Orthorhombic Rh4Co2Al3Pt3 from first principles

Rh4Co2Al3Pt3 was modelled from Ru2CoAl3 (Cmmm; itself a constructed crystal) by replacing Ru by Rh, then making a 1 + 1 superlattice of Al and Pt (001) planes.

GPAW relaxed the cell in PBEsol, with GPAW's PBE PAW data sets, plane waves to 650 eV, Gaussian smearing of 0.1 eV. That geometry also served for TASK (VASP) and r2SCAN (Quantum ESPRESSO). A copy was also relaxed with the machine-learned potential SevenNet-l3i5.

Computing times, on virtual CPUs of a shared Intel Xeon server
Method | k-points | One run
PBEsol (GPAW) | 7×5×7 | 4.9 min on 8 CPUs
TASK (VASP) | 7×5×7 | not given
r2SCAN (Quantum ESPRESSO) | 7×5×7 | not given
SevenNet-l3i5 | n/a | under 1 s on 1 CPU
PBEsol+DMFT (w2dynamics) | 10×10×6 | not given
One run is the wall time to compute the 12-atom cell from scratch, at fixed geometry with those k-points, plus any analysis of its bands, orbitals and charges, which differs between methods. DMFT's k-points and times are for primitive cells, which can have fewer atoms, and one run covers its bands and all the iterations of its loop.

The cell's proportions changed by 28% as it relaxed. TASK is a meta-GGA for band gaps, whose exchange depends strongly on the kinetic energy density, with LDA correlation. The density of states is a broadened average over interpolated bands, and can be 20% or more from the value at the Fermi level itself. The spins were started parallel, and another order may lie lower.

The crystal is orthorhombic, Cmmm (No. 65), with a = 3.898 Å, b = 11.694 Å, c = 7.070 Å. Its sites are Pt 2c (0, 1/2, 1/2), 4j (0, 0.1659, 1/2); Al 2b (0, 1/2, 0), 4i (0, 0.1629, 0); Co 4k (0, 0, 0.252); Rh 8n (0, 0.3387, 0.221).

Property | Method and value
Formation energy (eV/atom) | PBEsol gives −0.395, SevenNet-l3i5 gives −0.450
Spin moment per atom (μB) | PBEsol gives 0.35, TASK gives 0.45, r2SCAN gives 0.45
Volume per atom (Å³) | PBEsol gives 13.43, SevenNet-l3i5 gives 14.11
Bulk modulus (GPa) | SevenNet-l3i5 gives 231
Density of states within 0.4 eV of E_F (states/eV per atom) | PBEsol gives 1.04, TASK gives 0.80, r2SCAN gives 0.77

It has no band gap in PBEsol, and the states at the Fermi level are mainly Co d, Rh d and Pt d. Dynamical mean-field theory (PBEsol+DMFT in w2dynamics; U = 7.3 eV and J = 0.88 eV on Co d; U = 4.5 eV and J = 0.67 eV on Rh d) describes the paramagnet at 600 K. Such results depend on U and J. The paramagnet is a Fermi liquid. It has a mass enhancement of 1.7 and unscreened d moments of up to 1.0 μB.

At 0 K, SevenNet-l3i5 finds no imaginary vibration in a supercell of 48 atoms.